Relaxed point defects in Ga2TeSe (P-6m2)

Each is one defect in a periodic cell, named by the atoms that it adds and removes. Nearby atoms may have rearranged, and its site needn't be the most stable one. Unless it was free, the lattice is the bulk crystal's, which may come from another functional.

Ga in place of one Te atom (Ga29Se14Te13, charge -3), loosely relaxed in r2SCAN+rVV10:
56
Lattice="7.8383 6.7882 0 -1.9596 10.1823 0 0 0 16.5241" pbc="T T T"
Ga 1.98 5.619 1.224
Ga 5.89 5.665 1.223
Ga 3.934 9.046 1.223
Ga 5.894 12.431 1.189
Ga 0.396 2.008 1.401
Ga 0.014 9.529 1.378
Ga 1.617 12.165 1.384
Te 1.951 7.901 2.449
Te 0.008 4.506 2.487
Te 3.965 4.464 2.47
Te 5.921 7.946 2.493
Te 3.95 11.313 2.5
Te 5.925 14.7 2.452
Ga 0.035 11.324 3.098
Se -0.052 2.277 5.91
Se 1.918 5.656 5.93
Se 5.832 5.672 5.932
Se -0.046 9.068 5.859
Se 3.872 9.057 5.921
Se 1.919 12.462 5.877
Se 5.848 12.457 5.919
Ga -0.025 11.324 6.938
Ga -0.037 4.534 7.012
Ga 3.894 4.535 7.01
Ga 1.915 7.934 6.993
Ga 5.832 7.945 7.014
Ga 3.889 11.338 6.993
Ga 5.861 14.729 6.995
Ga 1.941 7.907 9.448
Ga -0.02 11.304 9.397
Ga 3.902 11.296 9.441
Ga 5.852 14.71 9.448
Ga -0.038 4.527 9.46
Ga 3.89 4.522 9.459
Ga 5.835 7.902 9.46
Se -0.032 2.245 10.514
Se -0.03 9.06 10.526
Se 1.917 12.425 10.52
Se 1.912 5.647 10.56
Se 5.84 5.649 10.568
Se 3.88 9.053 10.564
Se 5.828 12.448 10.552
Te 0.024 4.474 14.003
Te 3.943 4.478 14.006
Te 1.958 7.914 14.02
Te 5.925 7.91 13.983
Te 0.015 11.295 13.963
Te 3.92 11.299 13.99
Te 5.918 14.715 14.012
Ga 1.971 5.63 15.325
Ga 5.882 5.653 15.322
Ga 3.945 9.033 15.319
Ga 5.886 12.427 15.303
Ga 1.93 12.396 15.448
Ga 0.034 2.215 15.462
Ga 0.006 9.084 15.456

Ga in place of one Te atom (Ga29Se14Te13, charge +2, atomic moments summing to 0.6 μB), loosely relaxed in r2SCAN+rVV10:
56
Lattice="7.8383 6.7882 0 -1.9596 10.1823 0 0 0 16.5241" pbc="T T T"
Ga 0.011 9.356 1.11
Ga 1.657 12.378 1.106
Ga 0.478 1.975 1.192
Ga 5.879 5.544 1.263
Ga 1.891 5.753 1.269
Ga 4.046 9.115 1.272
Ga 5.916 12.433 1.25
Te 0.047 4.372 2.532
Te 3.817 4.459 2.549
Te 6.06 7.859 2.509
Te 1.936 8.122 2.538
Te 3.771 11.445 2.518
Te 6.041 14.802 2.545
Ga -0.199 11.282 3.882
Se 5.813 5.622 5.867
Se 1.909 5.668 5.865
Se 3.901 9.034 5.855
Se 1.865 12.396 5.942
Se 5.832 12.435 5.858
Se 0.003 2.217 5.975
Se -0.052 9.099 5.966
Ga 3.854 4.532 6.978
Ga -0.032 4.57 6.979
Ga 1.975 7.912 6.978
Ga 5.817 7.859 6.982
Ga 3.914 11.27 6.974
Ga 5.799 14.675 6.982
Ga -0.016 11.302 7.174
Ga -0.034 4.512 9.429
Ga 3.882 4.509 9.428
Ga 1.93 7.904 9.43
Ga 5.846 7.891 9.434
Ga 3.89 11.293 9.427
Ga 5.848 14.69 9.432
Ga -0.024 11.299 9.589
Se -0.076 2.267 10.542
Se 1.913 5.644 10.507
Se 5.834 5.634 10.511
Se 3.878 9.033 10.511
Se 5.834 12.429 10.507
Se -0.04 8.998 10.55
Se 1.957 12.453 10.554
Te 0.018 11.309 13.734
Te 3.912 4.55 14.021
Te 2.034 7.936 14.023
Te 3.972 11.312 14.034
Te 5.904 14.692 14.007
Te 0.036 4.527 14.056
Te 5.925 7.884 14.077
Ga 0.025 9.149 15.18
Ga 1.881 12.399 15.173
Ga 0.126 2.206 15.253
Ga 5.886 5.598 15.367
Ga 1.963 5.702 15.374
Ga 3.975 9.061 15.379
Ga 5.905 12.454 15.357

Ga in place of one Te atom (Ga29Se14Te13, charge -2, atomic moments summing to 0.6 μB), loosely relaxed in r2SCAN+rVV10:
56
Lattice="7.8383 6.7882 0 -1.9596 10.1823 0 0 0 16.5241" pbc="T T T"
Ga 1.965 5.627 1.224
Ga 5.856 5.58 1.247
Ga 3.972 9.046 1.225
Ga 5.937 12.492 1.199
Ga 0.121 9.61 1.251
Ga 1.658 12.015 1.291
Ga 0.336 1.919 1.383
Te 6.027 14.821 2.446
Te 3.884 4.334 2.46
Te 0.004 4.441 2.466
Te 5.878 7.862 2.533
Te 1.953 7.95 2.462
Te 3.977 11.343 2.496
Ga 0.012 11.385 3.198
Se -0.053 2.274 5.921
Se 1.917 5.658 5.925
Se 5.827 5.665 5.932
Se -0.044 9.067 5.898
Se 3.867 9.062 5.923
Se 1.916 12.455 5.908
Se 5.842 12.462 5.919
Ga -0.038 4.538 7.013
Ga 3.886 4.531 7.021
Ga 1.919 7.924 7.006
Ga 5.829 7.935 7.013
Ga -0.034 11.323 6.983
Ga 3.892 11.33 7.007
Ga 5.851 14.723 7.01
Ga -0.035 11.323 9.434
Ga -0.039 4.533 9.46
Ga 3.882 4.537 9.468
Ga 1.927 7.916 9.457
Ga 5.836 7.919 9.462
Ga 3.889 11.321 9.453
Ga 5.844 14.72 9.46
Se -0.047 2.265 10.536
Se -0.04 9.069 10.54
Se 1.911 12.447 10.539
Se 1.905 5.657 10.566
Se 5.834 5.665 10.568
Se 3.871 9.064 10.552
Se 5.829 12.456 10.554
Te 0 11.325 13.88
Te 0.017 4.47 14.014
Te 3.946 4.472 14.019
Te 1.984 7.911 14.012
Te 5.912 7.892 14.002
Te 3.944 11.312 13.974
Te 5.929 14.717 14.011
Ga 1.965 5.631 15.324
Ga 5.883 5.632 15.343
Ga 3.954 9.054 15.319
Ga 5.895 12.444 15.31
Ga 0.028 2.2 15.445
Ga 0.03 9.13 15.359
Ga 1.921 12.365 15.374

Ga in place of one Se atom (Ga29Se13Te14, charge +3), relaxed in r2SCAN+rVV10:
56
Lattice="7.8383 6.7882 0 -1.9596 10.1823 0 0 0 16.5241" pbc="T T T"
Ga 0.039 2.252 1.111
Ga 2.043 5.607 1.301
Ga 5.962 5.58 1.294
Ga 0.022 8.924 1.275
Ga 3.919 9.048 1.297
Ga 5.878 12.382 1.327
Ga 2.049 12.489 1.281
Te 0.029 11.281 2.515
Te 0.065 4.413 2.645
Te 2.009 7.865 2.634
Te 6.002 7.915 2.591
Te 4 4.514 2.665
Te 3.936 11.272 2.661
Te 5.936 14.641 2.666
Ga 0.202 2.07 4.556
Se 1.865 5.665 5.871
Se 5.787 5.679 5.873
Se -0.068 9.074 5.851
Se 3.865 9.057 5.867
Se 1.923 12.48 5.863
Se 5.843 12.488 5.876
Ga 0.026 11.307 6.929
Ga 3.821 4.523 6.999
Ga 1.888 7.954 6.978
Ga 3.9 11.332 6.986
Ga 5.811 14.789 6.99
Ga 5.548 7.779 7.106
Ga -0.068 4.938 7.156
Ga 3.853 4.567 9.442
Ga 1.9 7.963 9.428
Ga -0.093 11.377 9.414
Ga 3.87 11.352 9.427
Ga 5.816 14.744 9.435
Ga 5.851 7.974 9.541
Ga -0.067 4.567 9.578
Se 1.901 5.719 10.545
Se 5.812 5.695 10.521
Se -0.071 9.12 10.475
Se 3.849 9.094 10.51
Se 1.874 12.469 10.475
Se -0.051 2.303 10.571
Se 5.787 12.501 10.554
Te 0.041 4.529 13.994
Te 5.905 7.864 14.003
Te 0.078 11.265 14.012
Te 3.968 4.502 14.078
Te 2.011 7.882 14.106
Te 3.97 11.283 14.089
Te 5.926 14.654 14.094
Ga 0.036 2.242 15.228
Ga 1.973 5.597 15.389
Ga 5.921 5.642 15.387
Ga 0.027 9.037 15.378
Ga 3.985 9.011 15.382
Ga 1.981 12.417 15.375
Ga 5.938 12.388 15.41

Ga in place of one Se atom (Ga29Se13Te14, charge -3), loosely relaxed in r2SCAN+rVV10:
56
Lattice="7.8383 6.7882 0 -1.9596 10.1823 0 0 0 16.5241" pbc="T T T"
Ga 1.917 5.643 1.234
Ga 5.885 5.684 1.214
Ga 0.03 9.099 1.223
Ga 1.94 12.413 1.22
Ga 5.923 12.436 1.22
Ga 0.009 2.257 1.32
Ga 3.963 9.021 1.257
Te 3.937 4.522 2.522
Te 3.941 11.319 2.543
Te 5.91 14.712 2.531
Te 1.978 7.913 2.563
Te 0.011 4.53 2.668
Te 5.9 7.895 2.668
Te 0.029 11.309 2.665
Ga -0.013 2.268 5.365
Se 5.842 5.614 5.997
Se 2.033 5.717 6.007
Se -0.016 8.956 6.011
Se 3.812 9.101 6.003
Se 1.961 12.431 6
Se 5.837 12.479 6.012
Ga 0.047 4.27 6.833
Ga 6.066 8.071 6.818
Ga -0.241 11.415 6.847
Ga 3.932 4.502 7.061
Ga 1.953 7.922 7.102
Ga 3.904 11.337 7.061
Ga 5.849 14.696 7.06
Ga 0.014 4.523 9.33
Ga 5.869 7.931 9.33
Ga -0.009 11.302 9.343
Ga 3.922 4.531 9.507
Ga 1.955 7.925 9.536
Ga 3.892 11.333 9.505
Ga 5.861 14.695 9.502
Se -0.018 2.263 10.523
Se 1.965 5.658 10.601
Se 5.868 5.655 10.591
Se -0.039 9.033 10.6
Se 3.888 9.086 10.603
Se 5.858 12.432 10.576
Se 1.927 12.462 10.593
Te 0.013 4.496 13.985
Te 3.938 4.519 13.972
Te 1.999 7.913 14.003
Te 5.911 7.927 13.998
Te 0.003 11.321 13.978
Te 3.928 11.295 13.979
Te 5.904 14.698 13.956
Ga 1.952 5.639 15.328
Ga 5.895 5.649 15.312
Ga 0.005 9.055 15.316
Ga 1.959 12.44 15.316
Ga 5.882 12.438 15.313
Ga 0.01 2.254 15.389
Ga 3.943 9.049 15.353

Ga in place of one Se atom (Ga29Se13Te14, charge +2, atomic moments summing to 0.6 μB), relaxed in r2SCAN+rVV10:
56
Lattice="7.8383 6.7882 0 -1.9596 10.1823 0 0 0 16.5241" pbc="T T T"
Ga 0.031 2.238 1.12
Ga 0.03 8.938 1.243
Ga 2.059 12.478 1.246
Ga 2.057 5.616 1.253
Ga 5.957 5.578 1.251
Ga 3.935 9.056 1.253
Ga 5.878 12.394 1.269
Te 5.964 7.892 2.547
Te 0.046 11.287 2.497
Te 0.07 4.454 2.567
Te 4.003 4.509 2.628
Te 2.023 7.874 2.591
Te 3.951 11.278 2.632
Te 5.939 14.644 2.625
Ga 0.188 2.126 4.573
Se 1.864 5.664 5.919
Se 5.812 5.694 5.92
Se -0.083 9.096 5.896
Se 3.866 9.057 5.929
Se 1.905 12.49 5.918
Se 5.845 12.465 5.928
Ga -0.209 11.454 6.92
Ga 3.84 4.527 7.019
Ga 1.85 7.98 7.008
Ga 3.858 11.348 7.02
Ga 5.844 14.775 7.016
Ga -0.055 4.86 7.187
Ga 5.582 7.795 7.175
Ga -0.059 11.347 9.415
Ga 3.86 4.561 9.462
Ga 1.877 7.949 9.458
Ga 3.845 11.356 9.462
Ga 5.832 14.737 9.463
Ga -0.065 4.511 9.616
Ga 5.862 7.977 9.614
Se -0.073 9.091 10.539
Se 3.832 9.085 10.54
Se 1.881 12.487 10.535
Se 1.896 5.697 10.559
Se 5.818 5.681 10.553
Se 5.794 12.481 10.562
Se -0.036 2.279 10.65
Te 0.06 4.519 13.989
Te 3.978 4.49 14.021
Te 2.019 7.878 14.04
Te 5.911 7.869 13.992
Te 0.084 11.262 14.003
Te 3.985 11.275 14.028
Te 5.935 14.662 14.033
Ga 0.043 2.233 15.236
Ga 5.925 5.627 15.348
Ga 0.042 9.017 15.343
Ga 3.972 9.017 15.347
Ga 2.01 12.414 15.34
Ga 2.006 5.608 15.35
Ga 5.936 12.4 15.359

Ga in place of one Se atom (Ga29Se13Te14, charge -2, atomic moments summing to 0.5 μB), relaxed in r2SCAN+rVV10:
56
Lattice="7.8383 6.7882 0 -1.9596 10.1823 0 0 0 16.5241" pbc="T T T"
Ga 1.973 12.428 1.247
Ga 0.018 2.258 1.29
Ga 1.961 5.643 1.26
Ga 5.893 5.663 1.251
Ga 3.958 9.036 1.264
Ga 0.029 9.07 1.253
Ga 5.911 12.441 1.252
Te 0.026 4.525 2.631
Te 3.949 4.514 2.574
Te 1.993 7.913 2.58
Te 5.912 7.902 2.635
Te 0.039 11.31 2.625
Te 3.954 11.311 2.58
Te 5.913 14.708 2.573
Ga -0.027 2.272 5.75
Se 5.802 5.597 5.95
Se 3.796 9.102 5.945
Se 1.99 12.422 5.948
Se 2.03 5.726 5.951
Se -0.018 8.948 5.963
Se 5.822 12.517 5.962
Ga 0.026 4.45 6.82
Ga 5.912 7.979 6.81
Ga -0.106 11.336 6.834
Ga 3.902 4.483 7.039
Ga 3.921 11.331 7.036
Ga 5.829 14.725 7.037
Ga 1.95 7.921 7.064
Ga 0.002 4.555 9.308
Ga 5.826 7.92 9.304
Ga -0.005 11.294 9.319
Ga 3.908 4.515 9.481
Ga 1.947 7.92 9.497
Ga 3.897 11.323 9.477
Ga 5.851 14.709 9.477
Se -0.037 2.266 10.437
Se 5.856 12.443 10.544
Se 1.951 5.653 10.565
Se 5.847 5.667 10.553
Se -0.038 9.044 10.563
Se 3.882 9.073 10.572
Se 1.924 12.439 10.559
Te 0.029 4.504 14.005
Te 3.947 4.521 14.017
Te 1.993 7.911 14.028
Te 5.918 7.92 14.005
Te 0.015 11.313 14.001
Te 3.947 11.302 14.014
Te 5.908 14.698 14.01
Ga 1.967 12.434 15.347
Ga 0.016 2.256 15.376
Ga 1.965 5.641 15.36
Ga 5.898 5.661 15.351
Ga 3.951 9.043 15.362
Ga 0.012 9.057 15.352
Ga 5.903 12.434 15.35

Te in place of one Ga atom (Ga27Se14Te15, charge +1), loosely relaxed in r2SCAN+rVV10:
56
Lattice="7.8383 6.7882 0 -1.9596 10.1823 0 0 0 16.5241" pbc="T T T"
Te 0.06 1.141 0.544
Ga 3.852 9.118 1.168
Ga 2.035 12.496 1.174
Ga 1.884 5.522 1.316
Ga 5.776 5.533 1.332
Ga 0.131 8.874 1.324
Ga 5.951 12.363 1.344
Te 5.879 7.968 2.443
Te 0.077 11.278 2.492
Te 2.116 7.804 2.632
Te 3.879 11.301 2.605
Te 5.895 14.683 2.612
Te -0.005 4.439 2.66
Te 3.877 4.438 2.693
Se 5.849 5.672 5.948
Se -0.018 9.066 5.943
Se 5.84 12.451 5.945
Se -0.027 2.26 5.958
Se 1.932 5.662 5.967
Se 3.907 9.057 5.959
Se 1.917 12.441 5.961
Ga -0.03 4.528 7.03
Ga 3.901 4.531 7.039
Ga 1.949 7.926 7.038
Ga 3.901 11.322 7.041
Ga 5.865 14.715 7.021
Ga 5.87 7.924 7.052
Ga -0.026 11.311 7.055
Ga -0.021 4.531 9.473
Ga 3.91 4.528 9.479
Ga 1.944 7.931 9.48
Ga 5.865 7.926 9.491
Ga -0.016 11.313 9.494
Ga 3.899 11.318 9.481
Ga 5.864 14.716 9.466
Se 1.935 5.665 10.549
Se -0.025 2.273 10.582
Se 5.859 5.661 10.566
Se -0.032 9.05 10.572
Se 3.892 9.06 10.573
Se 1.933 12.454 10.572
Se 5.849 12.458 10.556
Te 3.908 4.535 13.936
Te 0.033 4.726 13.92
Te 0.164 11.195 13.897
Te 3.997 11.358 13.948
Te 5.798 7.829 13.953
Te 2.003 7.897 14.002
Te 5.884 14.726 14.099
Ga 0.055 2.346 14.672
Ga 3.899 9.126 15.285
Ga 2.014 12.477 15.269
Ga 5.823 5.587 15.417
Ga 2.032 5.658 15.411
Ga 0.043 8.991 15.411
Ga 5.869 12.444 15.435

Te in place of one Ga atom (Ga27Se14Te15, charge +3), relaxed in r2SCAN+rVV10:
56
Lattice="7.8383 6.7882 0 -1.9596 10.1823 0 0 0 16.5241" pbc="T T T"
Te -0.019 2.274 1.132
Ga 0.016 8.979 1.214
Ga 2.045 12.482 1.214
Ga 5.897 5.586 1.265
Ga 2.029 5.67 1.268
Ga 3.9 9.07 1.274
Ga 5.835 12.47 1.268
Te 0.11 11.269 2.601
Te 5.926 14.709 2.647
Te 3.951 4.512 2.658
Te 0.028 4.591 2.69
Te 1.975 7.921 2.652
Te 5.854 7.861 2.705
Te 3.93 11.298 2.664
Se -0.042 2.275 5.946
Se 1.895 5.661 5.937
Se 5.836 5.69 5.938
Se -0.032 9.08 5.935
Se 3.885 9.051 5.944
Se 1.906 12.45 5.935
Se 5.849 12.452 5.936
Ga -0.039 4.526 7.049
Ga 3.883 4.535 7.009
Ga 1.923 7.926 7.024
Ga -0.038 11.33 7.045
Ga 3.887 11.327 7.017
Ga 5.859 14.721 7.011
Ga 5.856 7.939 7.05
Ga -0.033 4.537 9.486
Ga 3.887 4.543 9.469
Ga 1.928 7.927 9.475
Ga 5.843 7.936 9.486
Ga -0.035 11.325 9.482
Ga 3.888 11.32 9.469
Ga 5.847 14.719 9.469
Se 1.921 12.463 10.546
Se -0.043 2.276 10.574
Se 1.922 5.67 10.556
Se 5.838 5.667 10.55
Se -0.044 9.059 10.554
Se 3.869 9.067 10.559
Se 5.83 12.46 10.551
Te 0.053 4.691 13.931
Te 5.793 7.818 13.941
Te 0.187 11.213 13.901
Te 3.952 4.512 13.981
Te 2.031 7.903 14.035
Te 3.995 11.294 13.983
Te 5.901 14.688 13.994
Ga 0.051 2.26 14.615
Ga 0.016 8.994 15.318
Ga 2.042 12.452 15.309
Ga 5.902 5.599 15.355
Ga 2.043 5.651 15.366
Ga 3.941 9.08 15.367
Ga 5.877 12.444 15.358

Te in place of one Ga atom (Ga27Se14Te15, charge -1), relaxed in r2SCAN+rVV10:
56
Lattice="7.8383 6.7882 0 -1.9596 10.1823 0 0 0 16.5241" pbc="T T T"
Ga 0.011 2.253 1.242
Ga 1.971 5.64 1.216
Ga 5.883 5.628 1.204
Ga 3.917 9.031 1.211
Ga 1.962 12.418 1.232
Ga 5.876 12.429 1.219
Ga -0.002 9.038 1.263
Te 5.884 7.888 2.531
Te 0.019 4.524 2.551
Te 3.938 4.503 2.552
Te 1.986 7.893 2.557
Te 0.017 11.306 2.596
Te 3.939 11.286 2.558
Te 5.872 14.68 2.56
Se -0.049 8.672 5.708
Se 7.202 9.297 5.701
Se 2.025 5.549 5.944
Se 5.907 5.747 5.943
Se 3.73 8.997 6.001
Se 5.853 12.464 6.018
Se 2.375 12.553 5.969
Te 1.931 1.859 7.025
Ga 0.017 4.49 6.988
Ga 4.033 4.58 7.044
Ga 1.778 7.837 6.973
Ga 5.735 7.954 7.038
Ga 5.912 14.74 6.972
Ga 4.07 11.207 7.11
Ga 0.017 4.51 9.43
Ga 1.928 7.886 9.414
Ga 5.872 14.731 9.414
Ga 3.951 4.53 9.477
Ga 5.859 7.908 9.473
Ga 3.977 11.262 9.529
Ga 0.047 11.396 9.568
Se -0.009 9.089 10.528
Se -0.036 2.27 10.585
Se 1.952 5.629 10.555
Se 5.892 5.671 10.585
Se 3.878 8.995 10.588
Se 2.032 12.465 10.613
Se 5.907 12.464 10.567
Te 0.02 4.508 13.998
Te 3.938 4.504 13.987
Te 1.969 7.907 13.996
Te 5.903 7.907 13.991
Te 0.015 11.289 14.006
Te 3.938 11.3 13.986
Te 5.908 14.696 13.992
Ga 0.009 2.251 15.342
Ga 1.973 5.642 15.323
Ga 5.886 5.641 15.313
Ga 3.926 9.039 15.317
Ga 1.966 12.426 15.332
Ga 5.885 12.433 15.323
Ga 0.004 9.033 15.36

Te in place of one Ga atom (Ga27Se14Te15, charge -3), relaxed in r2SCAN+rVV10:
56
Lattice="7.8383 6.7882 0 -1.9596 10.1823 0 0 0 16.5241" pbc="T T T"
Ga 5.885 5.646 1.211
Ga 1.933 5.661 1.203
Ga 3.926 9.002 1.204
Ga 5.881 12.426 1.241
Ga -0.007 2.256 1.278
Ga -0.023 9.019 1.286
Ga 1.97 12.418 1.274
Te 3.907 4.548 2.522
Te 0.017 4.533 2.585
Te 1.987 7.897 2.573
Te 5.877 7.883 2.577
Te 3.955 11.244 2.554
Te 0.009 11.296 2.606
Te 5.845 14.673 2.597
Se 2.647 12.864 5.292
Se -0.426 2.468 5.59
Se -0.06 8.636 5.554
Se 1.975 5.524 6.014
Se 5.864 5.787 6.061
Se 3.712 9.052 6.058
Se 5.807 12.4 6.124
Ga -0.056 4.421 6.938
Ga 1.741 7.866 6.928
Ga 5.925 14.726 6.898
Ga 3.909 4.273 6.96
Ga 5.886 8.066 6.957
Ga 3.464 11.37 7.025
Te 0.489 11.642 7.483
Ga 0.035 4.435 9.388
Ga 3.977 4.433 9.414
Ga 1.872 7.931 9.381
Ga 5.921 7.984 9.405
Ga 5.952 14.778 9.364
Ga 3.868 11.403 9.451
Ga 0.077 11.373 9.898
Se 1.975 5.625 10.46
Se 5.917 5.701 10.474
Se 3.861 9.052 10.455
Se 5.915 12.479 10.475
Se -0.081 2.306 10.739
Se 0.004 9 10.719
Se 2.087 12.547 10.877
Te 0.003 4.508 13.988
Te 3.922 4.514 14.005
Te 1.96 7.913 13.978
Te 5.899 7.904 13.978
Te 3.934 11.3 14.003
Te 5.892 14.686 13.988
Te 0.003 11.295 14.066
Ga 5.881 5.648 15.321
Ga 1.943 5.659 15.318
Ga 3.922 9.022 15.315
Ga 5.882 12.432 15.344
Ga -0.023 2.264 15.372
Ga -0.009 9.01 15.376
Ga 1.973 12.44 15.37

Te in place of one Ga atom (Ga27Se14Te15, charge -5), loosely relaxed in r2SCAN+rVV10:
56
Lattice="7.8383 6.7882 0 -1.9596 10.1823 0 0 0 16.5241" pbc="T T T"
Te 0.097 2.211 0.287
Ga 1.711 5.449 1.298
Ga 5.872 5.919 1.28
Ga 4.128 8.903 1.341
Ga -0.017 9.319 1.325
Ga 1.719 12.281 1.287
Ga 6.131 12.291 1.287
Te 3.918 4.466 2.347
Te 1.939 7.861 2.355
Te 3.966 11.319 2.37
Te 5.859 14.715 2.366
Te -0.014 4.593 2.993
Te 5.769 7.817 2.984
Te 0.165 11.224 3.031
Se -0.014 2 5.805
Se 2.053 5.654 5.931
Se 5.797 12.409 5.921
Se 5.912 5.565 6.028
Se 0.022 8.907 6.03
Se 3.89 9.076 6.005
Se 1.891 12.43 6.027
Ga 5.893 7.883 7.002
Ga -0.076 11.205 7.03
Ga 3.918 4.527 7.074
Ga 2.009 7.81 7.1
Ga 3.902 11.348 7.064
Ga 5.904 14.552 7.1
Ga 0.026 4.325 7.162
Ga 5.917 8.032 9.435
Ga 3.981 4.607 9.497
Ga 2.056 7.902 9.535
Ga -0.122 11.353 9.461
Ga 3.844 11.417 9.484
Ga 5.888 14.646 9.517
Ga 0 5.312 9.575
Se -0.033 2.414 10.446
Se 5.955 5.755 10.491
Se 0.009 9 10.519
Se 3.945 9.179 10.53
Se 1.829 12.48 10.5
Se 2.394 5.846 10.823
Se 5.413 12.63 10.835
Te -0.026 4.721 13.538
Te 0.218 11.173 13.525
Te 5.665 7.785 13.564
Te 3.886 4.479 14.209
Te 1.965 7.91 14.241
Te 3.951 11.286 14.215
Te 5.892 14.75 14.2
Ga -0.001 2.227 14.362
Ga 1.74 5.503 15.385
Ga 5.854 5.853 15.381
Ga 4.116 8.936 15.426
Ga -0.016 9.311 15.415
Ga 1.754 12.307 15.389
Ga 6.063 12.353 15.381

Te in place of one Ga atom (Ga27Se14Te15, charge +2, atomic moments summing to 0.6 μB), loosely relaxed in r2SCAN+rVV10:
56
Lattice="7.8383 6.7882 0 -1.9596 10.1823 0 0 0 16.5241" pbc="T T T"
Te 0.039 2.262 1.248
Ga 2.052 5.648 1.21
Ga 5.886 5.59 1.208
Ga 0.054 8.99 1.209
Ga 3.887 9.092 1.201
Ga 2.068 12.453 1.213
Ga 5.873 12.486 1.214
Te 3.96 4.497 2.615
Te 2.009 7.882 2.61
Te 5.772 7.854 2.638
Te 3.995 11.299 2.619
Te 5.917 14.74 2.593
Te 0.045 4.76 2.707
Te 0.287 11.176 2.693
Se -0.05 2.272 5.942
Se 1.907 5.664 5.958
Se 5.828 5.676 5.952
Se -0.043 9.069 5.95
Se 3.872 9.059 5.955
Se 1.908 12.453 5.957
Se 5.835 12.457 5.956
Ga -0.041 4.527 7.044
Ga 3.882 4.532 7.039
Ga 1.919 7.929 7.04
Ga 5.844 7.935 7.045
Ga -0.045 11.326 7.044
Ga 3.881 11.325 7.037
Ga 5.846 14.723 7.033
Ga -0.042 4.534 9.482
Ga 3.879 4.535 9.482
Ga 1.92 7.929 9.481
Ga 5.838 7.933 9.482
Ga -0.042 11.326 9.482
Ga 3.88 11.326 9.479
Ga 5.839 14.717 9.477
Se -0.052 2.274 10.568
Se 1.909 5.668 10.558
Se 5.83 5.668 10.556
Se -0.052 9.063 10.558
Se 3.867 9.066 10.56
Se 1.91 12.456 10.56
Se 5.828 12.458 10.561
Te 0.039 4.601 13.944
Te 5.819 7.85 13.929
Te 3.971 11.307 13.948
Te 3.955 4.496 13.958
Te 2.005 7.901 13.97
Te 0.111 11.263 13.97
Te 5.918 14.7 13.976
Ga -0.002 2.248 14.953
Ga 2.02 5.649 15.307
Ga 5.895 5.615 15.305
Ga 0.036 9.007 15.311
Ga 3.921 9.069 15.298
Ga 2.031 12.445 15.309
Ga 5.886 12.446 15.309

Te in place of one Ga atom (Ga27Se14Te15, charge -2, atomic moments summing to 0.6 μB), loosely relaxed in r2SCAN+rVV10:
56
Lattice="7.8383 6.7882 0 -1.9596 10.1823 0 0 0 16.5241" pbc="T T T"
Ga 1.931 5.657 1.199
Ga 5.887 5.655 1.209
Ga 3.926 9.015 1.207
Ga 5.887 12.43 1.23
Ga 0.002 2.258 1.26
Ga -0.011 9.039 1.253
Ga 1.967 12.423 1.251
Te 3.913 4.544 2.511
Te 3.95 11.265 2.544
Te 0.016 4.53 2.577
Te 1.976 7.903 2.557
Te 5.885 7.894 2.567
Te 0.016 11.301 2.591
Te 5.869 14.685 2.572
Se 2.605 12.867 5.386
Se -0.358 2.449 5.679
Se -0.077 8.84 5.76
Se 1.976 5.587 5.994
Se 5.907 5.828 6.028
Se 3.745 9.072 6.026
Se 5.909 12.457 6.037
Ga 4.006 4.452 6.917
Ga -0.019 4.442 6.965
Ga 1.802 7.896 6.986
Ga 5.87 8.096 6.981
Ga 3.71 11.405 6.971
Ga 5.884 14.723 6.988
Te 0.566 11.375 7.44
Ga 3.907 4.437 9.389
Ga 0.005 4.456 9.41
Ga 1.875 7.921 9.429
Ga 5.857 7.961 9.418
Ga 3.843 11.369 9.422
Ga 5.865 14.714 9.44
Ga -0.011 11.257 9.866
Se 1.951 5.619 10.491
Se 5.83 5.672 10.493
Se 3.841 9.072 10.49
Se 5.87 12.429 10.512
Se -0.102 2.274 10.691
Se -0.053 8.927 10.738
Se 2.008 12.503 10.763
Te 0.003 4.5 13.979
Te 3.925 4.509 14.001
Te 1.965 7.907 13.978
Te 5.897 7.903 13.973
Te 0.003 11.299 14.032
Te 3.929 11.292 13.995
Te 5.886 14.682 13.99
Ga 1.941 5.65 15.312
Ga 5.881 5.648 15.318
Ga -0.006 9.023 15.348
Ga 3.923 9.019 15.315
Ga 5.88 12.423 15.332
Ga -0.017 2.256 15.355
Ga 1.967 12.43 15.351

Te in place of one Ga atom (Ga27Se14Te15, charge -4, atomic moments summing to 0.6 μB), relaxed in r2SCAN+rVV10:
56
Lattice="7.8383 6.7882 0 -1.9596 10.1823 0 0 0 16.5241" pbc="T T T"
Te 0.336 2.175 0.396
Ga 1.817 5.5 1.226
Ga 6.039 12.326 1.201
Ga 5.886 5.838 1.313
Ga 4.123 8.885 1.346
Ga 1.758 12.249 1.282
Ga 0.003 9.243 1.355
Te 3.926 4.426 2.376
Te 1.954 7.825 2.429
Te 3.98 11.284 2.408
Te 5.893 14.655 2.439
Te -0.01 4.392 2.693
Te 5.758 7.769 2.983
Te 0.218 11.172 3.049
Se -0.023 2.065 5.922
Se 5.844 12.397 5.94
Se 1.974 5.613 5.958
Se 5.89 5.554 6.037
Se 0.003 8.948 6.002
Se 3.892 9.035 6.006
Se 1.919 12.408 6.032
Ga 3.895 4.506 7.08
Ga 1.93 7.804 7.116
Ga 5.847 7.834 7.067
Ga -0.028 11.205 7.091
Ga 3.932 11.298 7.061
Ga 5.952 14.563 7.134
Ga -0.007 4.291 7.198
Ga -0.003 5.9 9.072
Ga 3.891 4.562 9.507
Ga 5.931 7.941 9.501
Ga 2.034 7.974 9.541
Ga -0.106 11.325 9.523
Ga 3.933 11.391 9.489
Ga 5.884 14.743 9.547
Se -0.033 2.241 10.528
Se 1.897 12.445 10.53
Se 5.807 5.684 10.57
Se 0.028 9.055 10.594
Se 3.997 9.155 10.576
Se 2.108 5.778 10.662
Se 5.694 12.574 10.69
Te -0.033 4.768 13.573
Te 0.131 11.229 13.612
Te 5.671 7.829 13.663
Te 3.915 11.305 14.139
Te 5.873 14.792 14.138
Te 3.91 4.501 14.176
Te 1.941 7.977 14.194
Ga -0.056 2.332 14.462
Ga 1.79 5.581 15.326
Ga 5.978 12.429 15.306
Ga 5.855 5.836 15.405
Ga 4.049 8.993 15.427
Ga -0.049 9.286 15.431
Ga 1.768 12.339 15.384
